Relaxed surfaces of MgRb2Zn2Si2H10 (P-1)

Miller indices refer to the conventional cell with roughly a = 5.6 Å, b = 5.5 Å, c = 9.9 Å, alpha = 76.4°, beta = 98.6°, gamma = 120.0°. A slab's termination, or an adsorbate's site, needn't be the most stable one. Unless it was free, the lattice is the bulk crystal's, which may come from another functional.

A (10-1) slab (30 H, 3 Mg, 6 Rb, 6 Si and 6 Zn atoms), relaxed in r2SCAN:
51
Lattice="5.5899 0 0 0.7493 10.6654 0 0 0 29.6631" pbc="T T F"
H 2.785 2.261 7.983
Rb 5.592 3.497 8.399
H 3.176 6.58 8.402
Zn 2.828 2.176 9.587
H 5.126 6.181 9.583
Si 3.659 6.486 9.827
H 4.235 1.374 10.099
H 1.452 1.367 10.196
Si 2.774 4.422 10.614
H 1.308 4.805 10.656
Mg 5.572 0.102 10.753
H 2.051 9.362 10.787
H 4.847 9.479 10.912
Zn 3.474 8.551 11.114
H 3.078 4.495 12.091
Rb 0.677 7.157 12.251
H 5.579 0.497 12.59
H 3.407 8.252 12.799
Rb 2.755 1.461 12.902
H 0.34 4.128 12.913
Zn 5.544 0.115 14.212
H 2.174 3.846 14.297
Si 0.711 4.206 14.37
H 4.965 9.841 14.523
H 2.098 9.992 14.57
Mg 3.413 8.567 14.832
H 4.728 7.141 15.093
H 1.861 7.292 15.14
Si 5.366 2.262 15.293
H 3.903 2.622 15.366
Zn 0.533 6.353 15.451
H 5.737 2.34 16.751
Rb 3.322 5.007 16.761
H 3.42 8.881 16.864
H 0.498 5.971 17.073
Rb 6.149 9.976 17.412
H 2.999 1.973 17.573
Zn 3.353 8.582 18.549
H 1.979 7.655 18.751
Mg 0.505 6.366 18.91
H 4.776 7.771 18.876
H 4.769 1.663 19.007
Si 3.303 2.046 19.049
H 4.625 5.101 19.467
H 1.842 5.094 19.564
Si 3.168 10.647 19.836
H 0.951 0.287 20.08
Zn 3.249 4.292 20.076
Rb 0.485 2.971 21.264
H 3.65 10.553 21.261
H 3.292 4.207 21.68

A (010) slab (60 H, 6 Mg, 12 Rb, 12 Si and 12 Zn atoms), relaxed in r2SCAN with the first 36 atoms held:
102
Lattice="9.8927 0 0 1.6437 11.3193 0 0 0 30.0931" pbc="T T F"
Mg 1.23 2.711 12.681
Mg 2.052 8.371 12.681
H 9.997 1.389 13.715
H 10.512 4.333 13.724
H 7.133 5.299 13.693
H 10.819 7.049 13.715
H 11.333 9.993 13.724
H 7.955 10.958 13.693
Rb 4.137 5.188 13.887
Rb 4.959 10.848 13.887
H 2.603 2.467 14.061
H 6.259 3.117 14.108
H 3.425 8.126 14.061
H 7.081 8.777 14.108
Zn 9.39 0.089 14.562
Zn 10.212 5.749 14.562
Si 6.999 0.255 14.886
Si 7.821 5.915 14.886
Si 5.762 2.219 15.207
Si 6.584 7.879 15.207
Zn 3.37 2.385 15.531
Zn 4.192 8.045 15.531
H 0.265 0.008 16.032
H 7.324 5.017 15.985
H 1.087 5.668 16.032
H 8.146 10.677 15.985
Rb 9.446 2.946 16.206
Rb 10.268 8.606 16.206
H 2.764 1.085 16.378
H 6.45 2.836 16.401
H 3.071 3.801 16.369
H 3.586 6.745 16.378
H 7.272 8.495 16.401
H 3.893 9.461 16.369
Mg 2.46 5.423 17.412
Mg 3.282 11.082 17.412
H 6.397 3.87 7.793
H 10.284 3.177 8.383
H 7.059 8.492 8.598
H 7.415 5.73 8.782
Rb 2.896 2.63 8.956
H 10.733 9.56 8.982
Si 7.091 4.283 9.063
H 8.47 1.386 9.21
Rb 3.958 8.022 9.21
H 3.113 11.287 9.335
Zn 9.092 2.935 9.391
H 2.259 5.63 9.438
H 5.205 0.566 9.549
Mg 11.173 11.304 9.641
Si 7.487 8.888 9.988
Zn 9.801 9.246 10.375
Si 6.245 10.835 10.451
Si 5.325 4.453 10.644
H 5.028 2.973 10.84
Zn 3.048 5.365 10.81
H 6.795 7.821 10.808
Zn 3.895 11.065 10.792
H 9.705 2.875 11.053
H 10.149 10.721 11.124
Rb 9.442 5.811 11.194
H 10.684 8.213 11.269
H 3.205 9.753 11.542
H 1.961 1.131 11.654
H 2.299 4.108 11.675
H 2.975 6.77 11.739
H 6.848 11.252 11.767
Rb 7.253 1.74 11.884
H 6.114 4.643 11.921
Rb 5.508 0.735 18.209
H 8.29 9.151 18.172
H 7.557 2.542 18.326
H 0.908 1.344 18.439
H 1.537 7.024 18.354
H 2.213 9.686 18.418
H 1.306 4.041 18.551
H 3.721 5.581 18.824
Rb 4.962 7.983 18.899
H 4.255 3.073 18.969
H 4.7 10.918 19.04
Zn 0.617 2.729 19.301
H 7.61 5.973 19.285
Zn 1.463 8.429 19.283
H 9.377 10.821 19.253
Si 9.079 9.341 19.449
Si 8.16 2.959 19.642
Zn 4.604 4.548 19.718
Si 6.918 4.906 20.105
H 7.556 1.909 20.544
Mg 3.231 2.49 20.452
H 2.253 8.164 20.655
Zn 5.313 10.859 20.702
H 1.398 2.507 20.758
H 4.291 1.089 20.883
Rb 10.447 5.771 20.883
Si 7.313 9.51 21.03
H 3.672 4.234 21.111
Rb 11.508 11.164 21.138
H 6.99 8.063 21.311
H 7.346 5.301 21.495
H 4.12 10.617 21.711
H 8.007 9.924 22.3

A (1-10) slab (30 H, 3 Mg, 6 Rb, 6 Si and 6 Zn atoms), relaxed in r2SCAN:
51
Lattice="5.5894 0 0 0.7223 9.8663 0 0 0 31.2573" pbc="T T F"
H 3.471 8.55 7.94
Rb 0.663 7.343 8.01
H 2.495 5.151 8.545
H 4.726 5.064 9.133
Zn 3.458 8.119 9.5
Si 3.426 5.659 9.632
H 2.059 8.734 10.251
H 4.854 8.721 10.267
Mg 6.251 9.86 11.114
H 1.329 1.292 11.433
H 4.129 1.257 11.482
Si 2.769 4.387 11.51
H 1.425 5.025 11.775
Zn 2.733 2.005 11.973
H 3.561 5.069 12.607
H 0.669 9.121 12.826
Rb 3.441 7.934 12.857
Rb 5.526 3.041 13.49
H 5.499 5.957 13.558
H 2.689 1.776 13.684
H 2.018 5.912 14.507
Zn 6.225 8.941 14.476
Si 0.67 6.552 14.718
H 4.843 9.625 15.065
H 1.972 9.662 15.098
Mg 2.664 1.038 15.629
H 1.208 2.318 16.192
H 4.078 2.281 16.159
Si 5.38 5.391 16.54
Zn 5.415 3.002 16.781
H 4.033 6.03 16.75
H 2.639 0.301 17.574
H 0.552 5.985 17.699
Rb 6.113 8.902 17.768
H 5.382 2.822 18.432
Rb 2.609 4.009 18.4
H 2.489 6.873 18.651
Zn 2.595 0.072 19.284
H 4.626 6.917 19.482
Si 3.281 7.556 19.747
H 1.199 0.82 19.775
H 3.999 0.784 19.824
Mg 5.389 2.083 20.143
H 1.197 3.222 20.991
H 3.992 3.208 21.007
Si 2.625 6.284 21.626
Zn 2.592 3.824 21.757
H 1.325 6.879 22.125
H 3.555 6.792 22.712
Rb 5.387 4.6 23.247
H 2.579 3.392 23.317

A (011) slab (30 H, 3 Mg, 6 Rb, 6 Si and 6 Zn atoms), relaxed in r2SCAN:
51
Lattice="5.719 0 0 1.4384 10.1345 0 0 0 30.4388" pbc="T T F"
H 5.769 3.42 7.908
Rb 2.846 4.647 8.364
H 2.153 7.459 9.213
Zn 5.746 3.455 9.514
H 4.583 6.524 9.593
H 1.441 2.713 10.132
H 4.321 2.704 10.115
Si 5.614 5.754 10.379
Si 1.588 7.378 10.613
Mg 2.867 1.57 10.912
H 4.283 0.252 11.193
H 1.401 0.299 11.255
H 2.666 6.57 11.29
Zn 1.423 9.59 11.593
H 4.96 5.774 11.741
H 2.905 2.266 12.638
Rb 5.716 3.149 12.899
Rb 4.307 8.404 12.859
H 1.391 9.521 13.298
H 5.141 5.757 14.005
Zn 2.869 2.08 14.289
H 1.713 5.151 14.261
H 1.516 1.214 14.694
H 4.26 1.318 14.756
Si 2.678 4.339 15.081
Mg 0 0 15.219
Si 4.48 5.796 15.358
H 2.898 8.816 15.683
H 5.641 8.921 15.745
H 5.444 4.984 16.178
Zn 4.289 8.054 16.15
H 2.016 4.378 16.434
H 5.767 0.614 17.141
Rb 1.441 6.985 17.54
Rb 2.85 1.731 17.58
H 4.252 7.869 17.801
H 2.197 4.36 18.698
Zn 5.735 0.544 18.846
H 4.492 3.565 19.149
H 5.756 9.836 19.183
H 2.875 9.883 19.246
Mg 4.291 8.564 19.527
Si 5.57 2.756 19.826
Si 1.543 4.38 20.06
H 2.837 7.43 20.324
H 5.716 7.421 20.307
H 2.574 3.61 20.846
Zn 1.411 6.68 20.925
H 5.004 2.676 21.226
Rb 4.312 5.487 22.075
H 1.388 6.715 22.531
